Relaxed crystal structures

CrSnSeO4 (R-3m), relaxed in r2SCAN+U+rVV10:
{"group": "R-3m", "cell": {"a": 3.133, "c": 63.668}, "sites": [["Cr", "6c", 0, 0, 0.098], ["Sn", "6c", 0, 0, 0.2991], ["Se", "6c", 0, 0, 0.4774], ["O", "6c", 0, 0, 0.0501], ["O", "6c", 0, 0, 0.2471], ["O", "6c", 0, 0, 0.3517], ["O", "6c", 0, 0, 0.4489]]}

CrSnSeO4 (P-1), relaxed in r2SCAN+U+rVV10:
{"group": "P-1", "cell": {"a": 5.516, "b": 4.882, "c": 28.38, "alpha": 86.86, "beta": 87.05, "gamma": 90.75}, "sites": [["Cr", "2i", 0.6578, -0.014, 0.0392], ["Cr", "2i", 0.1584, 0.4864, 0.0394], ["Cr", "2i", 0.2271, -0.025, 0.0878], ["Cr", "2i", 0.7299, 0.4674, 0.0878], ["Sn", "2i", 0.539, -0.0555, 0.1733], ["Sn", "2i", 0.038, 0.435, 0.1755], ["Sn", "2i", 0.8252, -0.0911, 0.2673], ["Sn", "2i", 0.3567, 0.4137, 0.2676], ["Se", "2i", 0.1465, -0.0923, 0.3481], ["Se", "2i", 0.7203, 0.4647, 0.4013], ["Se", "2i", 0.6048, -0.217, 0.4566], ["Se", "2i", 0.911, 0.1294, 0.4498], ["O", "2i", 0.3278, 0.8366, 0.0243], ["O", "2i", 0.8297, 0.6479, 0.0244], ["O", "2i", 0.4448, 0.2883, 0.0625], ["O", "2i", 0.944, 0.1692, 0.0631], ["O", "2i", 0.554, 0.806, 0.1042], ["O", "2i", 0.0558, 0.6221, 0.1049], ["O", "2i", 0.2267, 0.1115, 0.1501], ["O", "2i", 0.7262, 0.2914, 0.15], ["O", "2i", 0.8417, 0.7606, 0.1997], ["O", "2i", 0.3382, 0.6122, 0.2009], ["O", "2i", 0.5391, 0.1012, 0.2394], ["O", "2i", 0.0406, 0.2454, 0.2431], ["O", "2i", 0.1359, 0.7234, 0.2952], ["O", "2i", 0.627, 0.5972, 0.2955], ["O", "2i", 0.8697, 0.0387, 0.3368], ["O", "2i", 0.3318, 0.1752, 0.3318]]}

CrSnSeO4 (P1), relaxed in r2SCAN+U+rVV10:
{"group": "P1", "cell": {"a": 5.092, "b": 5.116, "c": 36.874, "alpha": 91.9, "beta": 88.17, "gamma": 119.85}, "sites": [["Sn", "1a", 0, 0, 0.0554], ["Sn", "1a", 0.3249, 0.6776, 0.1169], ["Sn", "1a", 0.6577, 0.3434, 0.117], ["Sn", "1a", -0.0177, 0.0209, 0.1796], ["Sn", "1a", 0.3067, 0.6977, 0.2405], ["Cr", "1a", 0.6405, 0.3629, 0.2352], ["Cr", "1a", 0.6301, 0.375, 0.3069], ["Cr", "1a", -0.0352, 0.0395, 0.2954], ["Cr", "1a", -0.046, 0.0512, 0.3668], ["Cr", "1a", 0.2892, 0.7155, 0.3548], ["Cr", "1a", 0.2785, 0.7273, 0.4265], ["Cr", "1a", 0.6134, 0.3916, 0.4141], ["Cr", "1a", 0.6028, 0.4034, 0.4847], ["Cr", "1a", -0.0634, 0.0684, 0.4781], ["Sn", "1a", 0.2618, 0.7459, 0.5367], ["Sn", "1a", -0.0811, 0.0889, 0.5993], ["Sn", "1a", 0.5859, 0.4232, 0.5996], ["Sn", "1a", 0.2431, 0.766, 0.6612], ["Se", "1a", 0.3378, 0.6525, 0.0028], ["Se", "1a", -0.0966, 0.1088, 0.7131], ["Se", "1a", 0.595, 0.4243, 0.7793], ["Se", "1a", 0.1153, 0.7812, 0.7835], ["Se", "1a", 0.342, 0.5889, 0.8213], ["Se", "1a", 0.7486, 1.2881, 0.8835], ["Se", "1a", 0.9408, 0.9293, 0.8833], ["Se", "1a", 1.058, 0.9522, 0.9427], ["Se", "1a", 0.6121, 1.2826, 0.9429], ["O", "1a", 0.0479, 0.3389, 0.0219], ["O", "1a", 0.6598, 0.6965, 0.0214], ["O", "1a", 0.295, 0.947, 0.0194], ["O", "1a", 0.6558, 0.0069, 0.0854], ["O", "1a", -0.0058, 0.6658, 0.0855], ["O", "1a", 0.3355, 0.3432, 0.0856], ["O", "1a", 0.3198, 0.0149, 0.147], ["O", "1a", -0.0122, 0.3483, 0.1469], ["O", "1a", 0.6548, 0.6832, 0.1469], ["O", "1a", 0.6439, 0.027, 0.2105], ["O", "1a", -0.0241, 0.6912, 0.2105], ["O", "1a", 0.3119, 0.3595, 0.2104], ["O", "1a", 0.3343, 0.0636, 0.271], ["O", "1a", 0.9417, 0.3735, 0.2711], ["O", "1a", 0.6309, 0.6702, 0.2711], ["O", "1a", 0.6587, 0.0479, 0.3306], ["O", "1a", -0.0432, 0.7428, 0.3305], ["O", "1a", 0.262, 0.3451, 0.3306], ["O", "1a", 0.2843, 1.0218, 0.39], ["O", "1a", -0.0166, 0.4211, 0.39], ["O", "1a", 0.585, 0.721, 0.39], ["O", "1a", 0.6163, 0.0987, 0.4492], ["O", "1a", 0.9067, 0.7046, 0.4493], ["O", "1a", 0.3005, 0.3891, 0.4493], ["O", "1a", 0.2621, 0.0809, 0.5066], ["O", "1a", -0.0747, 0.3954, 0.5065], ["O", "1a", 0.6107, 0.744, 0.5066], ["O", "1a", 0.5891, 0.0843, 0.5693], ["O", "1a", -0.0764, 0.7505, 0.5693], ["O", "1a", 0.2567, 0.4189, 0.5694], ["O", "1a", 0.2492, 0.0999, 0.6307], ["O", "1a", -0.0914, 0.4226, 0.6307], ["O", "1a", 0.5862, 0.7605, 0.6307], ["O", "1a", 0.192, 0.4263, 0.6948], ["O", "1a", 0.579, 1.068, 0.6957], ["O", "1a", -0.0611, 0.8169, 0.695]]}

CrSnSeO4 (P1), relaxed in r2SCAN+U+rVV10:
{"group": "P1", "cell": {"a": 5.514, "b": 4.875, "c": 28.503, "alpha": 86.97, "beta": 86.82, "gamma": 90.42}, "sites": [["Sn", "1a", 0.146, 0.984, 0.0468], ["Sn", "1a", 0.6429, 0.4835, 0.0469], ["Sn", "1a", 0.8489, 0.0147, 0.9546], ["Sn", "1a", 0.3506, 0.5169, 0.9524], ["Sn", "1a", 0.4427, 0.9504, 0.1397], ["Sn", "1a", 0.9428, 0.4585, 0.1396], ["Sn", "1a", 0.5697, 0.0432, 0.8602], ["Sn", "1a", 0.0368, 0.5385, 0.8603], ["Cr", "1a", 0.7514, 0.9223, 0.2258], ["Cr", "1a", 0.251, 0.4298, 0.2259], ["Cr", "1a", 0.3203, 0.9125, 0.2741], ["Cr", "1a", 0.8213, 0.4119, 0.2745], ["Cr", "1a", 0.636, 0.8918, 0.352], ["Cr", "1a", 0.1387, 0.3889, 0.353], ["Cr", "1a", 0.1978, 0.8683, 0.401], ["Cr", "1a", 0.7193, 0.3673, 0.4024], ["Se", "1a", 0.5179, 0.8751, 0.4765], ["Se", "1a", 0.1098, 0.3958, 0.5318], ["Se", "1a", 1.0126, 0.7132, 0.5881], ["Se", "1a", 0.3173, 0.0607, 0.5769], ["Se", "1a", 0.6809, 0.4809, 0.7277], ["Se", "1a", 0.8009, 0.1618, 0.6725], ["Se", "1a", 0.4956, 0.8166, 0.6786], ["Se", "1a", 0.248, 0.0447, 0.78], ["O", "1a", 0.8491, 0.174, 0.0198], ["O", "1a", 0.3486, 0.3117, 0.0187], ["O", "1a", 0.1456, 0.8228, 0.9808], ["O", "1a", 0.6454, 0.6852, 0.9811], ["O", "1a", 0.4453, 0.8001, 0.0732], ["O", "1a", 0.9448, 0.6512, 0.0731], ["O", "1a", 0.5552, 0.2038, 0.9261], ["O", "1a", 0.0591, 0.3334, 0.9253], ["O", "1a", 0.1425, 0.139, 0.1134], ["O", "1a", 0.6412, 0.2874, 0.1135], ["O", "1a", 0.8461, 0.8415, 0.89], ["O", "1a", 0.3469, 0.7156, 0.8856], ["O", "1a", 0.2645, 0.2365, 0.8316], ["O", "1a", 0.7742, 0.3477, 0.8313], ["O", "1a", 0.5222, 0.9056, 0.7915], ["O", "1a", 0.0573, 0.7842, 0.7972], ["O", "1a", 0.7548, 0.787, 0.1637], ["O", "1a", 0.2549, 0.6064, 0.1638], ["O", "1a", 0.4257, 0.0903, 0.209], ["O", "1a", 0.9246, 0.2744, 0.209], ["O", "1a", 0.5351, 0.6091, 0.2511], ["O", "1a", 0.0349, 0.7286, 0.2507], ["O", "1a", 0.6499, 0.063, 0.2891], ["O", "1a", 0.1499, 0.2501, 0.2886], ["O", "1a", 0.3066, 0.7415, 0.3378], ["O", "1a", 0.8054, 0.5467, 0.3381], ["O", "1a", 0.4249, 0.1889, 0.3774], ["O", "1a", 0.9212, 0.0688, 0.3768], ["O", "1a", 0.5376, 0.7118, 0.4181], ["O", "1a", 0.0367, 0.5231, 0.4142], ["O", "1a", 0.2248, 0.9573, 0.4678], ["O", "1a", 0.6729, 0.1689, 0.4647]]}

CrSnSeO4 (P1), relaxed in r2SCAN+U+rVV10:
{"group": "P1", "cell": {"a": 5.498, "b": 4.812, "c": 39.553, "alpha": 86.3, "beta": 91.97, "gamma": 90.31}, "sites": [["Cr", "1a", 0.499, 0.965, 0.1035], ["Cr", "1a", 1.0106, 0.4706, 0.1036], ["Cr", "1a", 0.1678, 0.9925, 0.0438], ["Cr", "1a", 0.8537, 0.9308, 0.1606], ["Cr", "1a", 0.3549, 0.4405, 0.1611], ["Cr", "1a", 0.4474, 0.919, 0.1972], ["Cr", "1a", 0.9487, 0.4166, 0.1974], ["Cr", "1a", 0.7997, 0.8922, 0.2533], ["Cr", "1a", 0.3027, 0.3894, 0.254], ["Cr", "1a", 0.3865, 0.8657, 0.289], ["Cr", "1a", 0.9075, 0.364, 0.29], ["Sn", "1a", 0.6657, 0.4903, 0.0435], ["Sn", "1a", 0.8347, 0.0261, 0.9782], ["Sn", "1a", 0.3258, 0.5257, 0.9781], ["Sn", "1a", 0.4946, 0.0648, 0.9108], ["Sn", "1a", -0.0057, 0.5658, 0.9101], ["Sn", "1a", 0.1597, 0.1012, 0.8427], ["Sn", "1a", 0.6556, 0.6009, 0.8428], ["Sn", "1a", 0.8208, 0.1393, 0.7758], ["Sn", "1a", 0.3218, 0.6409, 0.7741], ["Sn", "1a", 0.4998, 0.1728, 0.7072], ["Sn", "1a", 0.9669, 0.6686, 0.7073], ["Se", "1a", 0.1418, 0.1809, 0.6491], ["Se", "1a", 0.7399, 0.8667, 0.3437], ["Se", "1a", 0.3598, 0.3841, 0.3829], ["Se", "1a", 0.2797, 0.6998, 0.4235], ["Se", "1a", 0.5837, 0.0452, 0.4164], ["Se", "1a", 0.1622, 0.5306, 0.5185], ["Se", "1a", 0.0733, 0.208, 0.4777], ["Se", "1a", 0.8459, 0.8572, 0.5064], ["Se", "1a", 0.5565, 0.6154, 0.6105], ["Se", "1a", 0.6598, 0.2976, 0.5708], ["Se", "1a", 0.346, 0.9586, 0.5758], ["O", "1a", 0.816, 0.782, 0.1193], ["O", "1a", 0.317, 0.6365, 0.1195], ["O", "1a", 0.1986, 0.1559, 0.0878], ["O", "1a", 0.7001, 0.2921, 0.0904], ["O", "1a", 0.4708, 0.8257, 0.0599], ["O", "1a", 0.9899, 0.6778, 0.0608], ["O", "1a", 0.8747, 0.1794, 0.0258], ["O", "1a", 0.3533, 0.3051, 0.025], ["O", "1a", 0.1456, 0.8411, 0.9988], ["O", "1a", 0.644, 0.6875, 0.9965], ["O", "1a", 0.5238, 0.2188, 0.9582], ["O", "1a", 0.0214, 0.3565, 0.9573], ["O", "1a", 0.804, 0.8728, 0.9303], ["O", "1a", 0.3019, 0.7354, 0.9306], ["O", "1a", 0.1889, 0.2604, 0.8899], ["O", "1a", 0.6871, 0.3919, 0.89], ["O", "1a", 0.4648, 0.9065, 0.8631], ["O", "1a", 0.9646, 0.7739, 0.8626], ["O", "1a", 0.8525, 0.2974, 0.8226], ["O", "1a", 0.3516, 0.4272, 0.8217], ["O", "1a", 0.1277, 0.9413, 0.7951], ["O", "1a", 0.6271, 0.8106, 0.7953], ["O", "1a", 0.5156, 0.3321, 0.7546], ["O", "1a", 0.0193, 0.4572, 0.7541], ["O", "1a", 0.7887, 0.9679, 0.7292], ["O", "1a", 0.2874, 0.8459, 0.7257], ["O", "1a", 0.1832, 0.3722, 0.6861], ["O", "1a", 0.691, 0.4799, 0.686], ["O", "1a", 0.4203, 1.0357, 0.6575], ["O", "1a", 0.9556, 0.9203, 0.6617], ["O", "1a", 0.5182, 0.099, 0.1511], ["O", "1a", 0.0199, 0.2838, 0.1509], ["O", "1a", 0.6493, 0.6151, 0.1802], ["O", "1a", 0.1484, 0.7378, 0.1799], ["O", "1a", 0.7854, 0.0626, 0.2075], ["O", "1a", 0.2859, 0.2614, 0.2072], ["O", "1a", 0.4636, 0.7439, 0.2432], ["O", "1a", 0.9626, 0.5469, 0.2434], ["O", "1a", 0.6012, 0.1902, 0.2717], ["O", "1a", 0.0971, 0.065, 0.2712], ["O", "1a", 0.7334, 0.7088, 0.3013], ["O", "1a", 0.2313, 0.5166, 0.2984], ["O", "1a", 0.4421, -0.0486, 0.3371], ["O", "1a", 0.8902, 0.1644, 0.335]]}

CrSnSeO4 (P1), relaxed in r2SCAN+U+rVV10:
{"group": "P1", "cell": {"a": 9.935, "b": 9.162, "c": 9.806, "alpha": 90.03, "beta": 91.78, "gamma": 90.11}, "sites": [["Cr", "1a", 0.5, 0.1667, 0], ["Cr", "1a", 0.5036, 0.502, -0.0076], ["Cr", "1a", 0.5022, 0.8308, -0.0091], ["Cr", "1a", 0.982, 0.1681, 0.7691], ["Cr", "1a", 0.9838, 0.499, 0.7717], ["Cr", "1a", 0.9819, 0.836, 0.7714], ["Cr", "1a", 0.0207, 0.169, 0.2312], ["Cr", "1a", 0.0237, 0.5003, 0.2355], ["Cr", "1a", 0.0204, 0.8309, 0.2307], ["Sn", "1a", 0.0059, 0.0012, 0.5005], ["Sn", "1a", -0.0048, 0.3344, 0.5007], ["Sn", "1a", -0.0037, 0.6673, 0.5019], ["Sn", "1a", 0.7715, 0.0004, 0.0168], ["Sn", "1a", 0.7705, 0.3324, 0.0142], ["Sn", "1a", 0.7713, 0.6674, 0.0106], ["Sn", "1a", 0.2323, -0.0017, -0.0093], ["Sn", "1a", 0.2344, 0.3354, -0.0105], ["Sn", "1a", 0.233, 0.6654, -0.0128], ["Se", "1a", 0.6395, -0.0438, 0.5576], ["Se", "1a", 0.6045, 0.1835, 0.6579], ["Se", "1a", 0.3647, 0.1871, 0.6268], ["Se", "1a", 0.3721, 0.2102, 0.3871], ["Se", "1a", 0.5292, 0.4166, 0.3506], ["Se", "1a", 0.5833, 0.5204, 0.5558], ["Se", "1a", 0.3988, 0.6966, 0.5878], ["Se", "1a", 0.3578, 0.7812, 0.3739], ["Se", "1a", 0.5267, 0.9842, 0.3431], ["O", "1a", 0.1561, 0.1668, 0.0994], ["O", "1a", 0.158, 0.5007, 0.0979], ["O", "1a", 0.1596, 0.832, 0.1047], ["O", "1a", 0.8454, 0.1664, 0.9046], ["O", "1a", 0.8501, 0.4997, 0.9032], ["O", "1a", 0.8457, 0.8346, 0.8994], ["O", "1a", 0.4178, -0.0038, 0.0979], ["O", "1a", 0.4211, 0.3361, 0.0943], ["O", "1a", 0.4251, 0.6654, 0.0877], ["O", "1a", 0.5798, -0.0054, 0.9119], ["O", "1a", 0.582, 0.3384, 0.9063], ["O", "1a", 0.5844, 0.6642, 0.8988], ["O", "1a", 0.6702, 0.167, 0.109], ["O", "1a", 0.6733, 0.5016, 0.1059], ["O", "1a", 0.6708, 0.8308, 0.1057], ["O", "1a", 0.3278, 0.1657, 0.8906], ["O", "1a", 0.3337, 0.5003, 0.8895], ["O", "1a", 0.3301, 0.833, 0.8913], ["O", "1a", 0.9303, -0.0015, 0.1463], ["O", "1a", 0.9299, 0.3286, 0.1524], ["O", "1a", 0.9302, 0.6731, 0.1511], ["O", "1a", 0.0746, -0.0064, 0.8513], ["O", "1a", 0.0759, 0.3392, 0.8519], ["O", "1a", 0.0742, 0.6676, 0.8554], ["O", "1a", 0.9088, 0.1645, 0.3919], ["O", "1a", 0.9037, 0.5015, 0.3957], ["O", "1a", 0.9105, 0.8362, 0.3919], ["O", "1a", 0.1002, 0.17, 0.6039], ["O", "1a", 0.0889, 0.5013, 0.6114], ["O", "1a", 0.0935, 0.8328, 0.6094], ["O", "1a", 0.8924, 0.0019, 0.6733], ["O", "1a", 0.8893, 0.3334, 0.6766], ["O", "1a", 0.8922, 0.6694, 0.68], ["O", "1a", 0.1109, 0.0027, 0.3229], ["O", "1a", 0.1128, 0.3332, 0.33], ["O", "1a", 0.1131, 0.6681, 0.3308]]}

CrSnSeO4 (P1), relaxed in r2SCAN+U+rVV10:
{"group": "P1", "cell": {"a": 5.515, "b": 4.876, "c": 28.057, "alpha": 90.37, "beta": 93.26, "gamma": 89.66}, "sites": [["Sn", "1a", 0.172, 0, 0.0475], ["Sn", "1a", 0.6752, 0.4995, 0.0474], ["Sn", "1a", 0.8249, -0.0072, 0.9517], ["Sn", "1a", 0.3244, 0.4945, 0.9539], ["Sn", "1a", 0.5259, -0.001, 0.1415], ["Sn", "1a", 0.026, 0.5073, 0.1417], ["Sn", "1a", 0.4573, -0.0031, 0.8582], ["Sn", "1a", 0.9902, 0.4922, 0.8581], ["Cr", "1a", 0.8844, 0.003, 0.229], ["Cr", "1a", 0.3848, 0.5106, 0.229], ["Cr", "1a", 0.4816, 0.0091, 0.2779], ["Cr", "1a", 0.9832, 0.5087, 0.2784], ["Cr", "1a", 0.8429, 0.0176, 0.357], ["Cr", "1a", 0.3461, 0.5151, 0.358], ["Cr", "1a", 0.433, 0.0103, 0.4067], ["Cr", "1a", 0.9553, 0.5101, 0.4082], ["Se", "1a", 0.7961, 0.0453, 0.4833], ["Se", "1a", 0.4179, 0.5925, 0.5371], ["Se", "1a", 0.3074, 0.935, 0.5903], ["Se", "1a", 0.6221, 0.2665, 0.5873], ["Se", "1a", 0.0239, 0.0891, 0.7245], ["Se", "1a", 0.149, 0.428, 0.6727], ["Se", "1a", 0.8345, 0.7637, 0.6714], ["Se", "1a", 0.6221, 0.5131, 0.7767], ["O", "1a", 0.8615, 0.1797, 0.0189], ["O", "1a", 0.3625, 0.3171, 0.02], ["O", "1a", 0.1361, 0.8165, 0.9807], ["O", "1a", 0.6364, 0.6791, 0.9805], ["O", "1a", 0.4893, 0.8251, 0.074], ["O", "1a", 0.9897, 0.6762, 0.0743], ["O", "1a", 0.5176, 0.1841, 0.9241], ["O", "1a", 0.0141, 0.3133, 0.925], ["O", "1a", 0.2093, 0.1778, 0.115], ["O", "1a", 0.7104, 0.3262, 0.115], ["O", "1a", 0.7821, 0.8126, 0.8838], ["O", "1a", 0.2839, 0.6857, 0.8883], ["O", "1a", 0.6686, 0.3062, 0.8289], ["O", "1a", 0.1778, 0.1957, 0.8289], ["O", "1a", 0.9031, 0.6486, 0.7884], ["O", "1a", 0.4418, 0.7682, 0.7943], ["O", "1a", 0.8523, 0.8451, 0.1661], ["O", "1a", 0.3519, 0.6645, 0.166], ["O", "1a", 0.5487, 0.1639, 0.2118], ["O", "1a", 0.0489, 0.3481, 0.2121], ["O", "1a", 0.6832, 0.6982, 0.2543], ["O", "1a", 0.1826, 0.8175, 0.2545], ["O", "1a", 0.8193, 0.1661, 0.2931], ["O", "1a", 0.3206, 0.353, 0.2928], ["O", "1a", 0.5061, 0.8611, 0.3426], ["O", "1a", 0.0035, 0.6666, 0.3429], ["O", "1a", 0.6465, 0.3232, 0.383], ["O", "1a", 0.1424, 0.203, 0.3818], ["O", "1a", 0.7833, 0.8605, 0.4243], ["O", "1a", 0.2787, 0.6711, 0.4199], ["O", "1a", 0.4976, 0.1255, 0.4743], ["O", "1a", 0.9432, 0.3328, 0.4711]]}

SnO2 (P-31m), relaxed in r2SCAN+U+rVV10:
{"group": "P-31m", "cell": {"a": 5.259, "c": 4.421}, "sites": [["Sn", "1a", 0, 0, 0], ["Sn", "2d", "1/3", "2/3", 0.5], ["O", "6k", 0.3351, 0, 0.2539]]}

CrSnSeO4 (P21), relaxed in r2SCAN+U+rVV10:
{"group": "P2_1", "cell": {"a": 5.418, "b": 4.981, "c": 22.167, "beta": 95.83}, "sites": [["Cr", "2a", 0.0642, 0, 0.2664], ["Cr", "2a", 0.1728, 0.5106, 0.3298], ["Cr", "2a", 0.3266, 0.5101, 0.669], ["Sn", "2a", 0.0588, 0.0157, 0.4413], ["Sn", "2a", 0.439, 0.0095, 0.7467], ["Sn", "2a", 0.4427, 0.0066, 0.5595], ["Se", "2a", 0.0876, 0.7938, 0.9459], ["Se", "2a", 0.2431, 0.6086, 0.855], ["Se", "2a", 0.4503, 0.761, 0.0108], ["O", "2a", 0.017, 0.8542, 0.3514], ["O", "2a", 0.0434, 0.1315, 0.1824], ["O", "2a", 0.1132, 0.1817, 0.5276], ["O", "2a", 0.1333, 0.8134, 0.704], ["O", "2a", 0.2143, 0.6638, 0.2493], ["O", "2a", 0.2239, 0.3472, 0.4094], ["O", "2a", 0.2763, 0.6706, 0.5899], ["O", "2a", 0.2786, 0.3664, 0.7514], ["O", "2a", 0.3712, 0.2039, 0.2948], ["O", "2a", 0.3864, 0.8387, 0.4731], ["O", "2a", 0.4073, 0.8818, 0.8329], ["O", "2a", 0.4851, 0.1679, 0.6484]]}
